Relaxed structures: GaAs0.8125Sb0.1875/GaAs on GaAs(110)

Each layer is strained to the substrate's lattice, and an alloy is one quasirandom cell.

A superlattice of the two layers (As58Ga64Sb6), relaxed in r2SCAN:
128
Lattice="7.9917 0 0 0 11.302 0 0 0 32.3647" pbc="T T T"
As 1.998 4.23 1.014
As 5.994 4.234 0.969
Ga 0.004 5.63 1.017
Ga 3.992 5.63 1.017
As 1.998 9.882 0.974
As 5.994 9.88 1.013
Ga 0.007 11.29 1.04
Ga 3.989 11.29 1.04
Ga 5.994 2.802 2.932
Ga 1.998 8.446 2.931
As 0.018 1.445 3.022
As 3.978 1.445 3.022
As 0.02 7.032 3.02
As 3.976 7.032 3.02
Ga 5.994 8.409 2.961
Ga 1.998 2.88 3.052
Ga 3.998 0.183 5.112
Ga 7.989 0.183 5.112
As 1.998 4.243 5.118
Sb 5.994 4.232 5.097
Ga 0.086 5.74 5.114
Ga 3.91 5.74 5.114
Sb 1.998 9.89 5.094
Sb 5.994 9.885 5.098
As 0.015 1.439 7.207
As 3.981 1.439 7.207
Ga 1.998 2.868 7.178
As 0.016 7.04 7.202
As 3.979 7.04 7.202
Ga 5.994 8.423 7.241
Ga 5.994 2.799 7.259
Ga 1.998 8.449 7.256
As 1.998 4.238 9.201
As 5.994 4.244 9.203
Ga 0.006 5.626 9.201
Ga 3.989 5.626 9.201
As 1.998 9.889 9.203
As 5.994 9.883 9.2
Ga 0.012 11.293 9.201
Ga 3.984 11.293 9.201
Ga 5.994 2.799 11.148
As 0.015 1.438 11.195
As 3.981 1.438 11.195
Ga 1.998 2.869 11.223
As 0.016 7.039 11.201
As 3.98 7.039 11.201
Ga 1.998 8.448 11.15
Ga 5.994 8.423 11.159
Ga 3.997 0.183 13.291
Ga 7.99 0.183 13.291
As 1.998 4.241 13.285
Sb 5.994 4.232 13.31
Ga 0.087 5.74 13.29
Ga 3.909 5.74 13.29
Sb 1.998 9.889 13.313
Sb 5.994 9.886 13.302
As 0.018 1.446 15.381
As 3.978 1.446 15.381
Ga 1.998 2.882 15.356
As 0.019 7.032 15.383
As 3.976 7.032 15.383
Ga 5.994 8.411 15.439
Ga 5.994 2.802 15.475
Ga 1.998 8.447 15.477
As 1.998 4.234 17.39
As 5.994 4.235 17.436
Ga 0.003 5.633 17.39
Ga 3.993 5.633 17.39
As 1.998 9.885 17.431
As 5.994 9.881 17.39
Ga 0.006 11.293 17.364
Ga 3.989 11.293 17.364
As 3.999 1.396 19.376
As 7.989 1.396 19.376
Ga 1.998 2.805 19.377
Ga 5.994 2.811 19.411
As 3.998 7.06 19.383
As 7.989 7.06 19.383
Ga 1.998 8.467 19.414
Ga 5.994 8.478 19.395
As 1.998 4.226 21.375
As 5.994 4.23 21.399
Ga 0 5.642 21.382
Ga 3.996 5.642 21.382
As 1.998 9.882 21.402
As 5.994 9.883 21.395
Ga 0 11.293 21.384
Ga 3.995 11.293 21.384
As 0 1.405 23.383
As 3.996 1.405 23.383
Ga 1.998 2.819 23.381
Ga 5.994 2.816 23.391
As 0.001 7.053 23.384
As 3.995 7.053 23.384
Ga 1.998 8.466 23.392
Ga 5.994 8.466 23.388
As 1.998 4.227 25.384
As 5.994 4.229 25.385
Ga 0 5.64 25.383
Ga 3.996 5.64 25.383
As 1.998 9.88 25.385
As 5.994 9.879 25.385
Ga 0.001 11.293 25.383
Ga 3.995 11.293 25.383
As 0 1.403 27.385
As 3.995 1.403 27.385
Ga 1.998 2.818 27.388
Ga 5.994 2.815 27.379
As 0.001 7.051 27.384
As 3.995 7.051 27.384
Ga 1.998 8.464 27.378
Ga 5.994 8.464 27.382
As 1.998 4.226 29.393
As 5.994 4.227 29.371
Ga -0.001 5.641 29.388
Ga 3.997 5.641 29.388
As 1.998 9.88 29.368
As 5.994 9.88 29.375
Ga 0 11.291 29.384
Ga 3.996 11.291 29.384
As 3.999 1.394 31.393
As 7.989 1.394 31.393
Ga 1.998 2.802 31.389
Ga 5.994 2.808 31.359
As 3.998 7.057 31.388
As 7.989 7.057 31.388
Ga 1.998 8.462 31.356
Ga 5.994 8.474 31.374
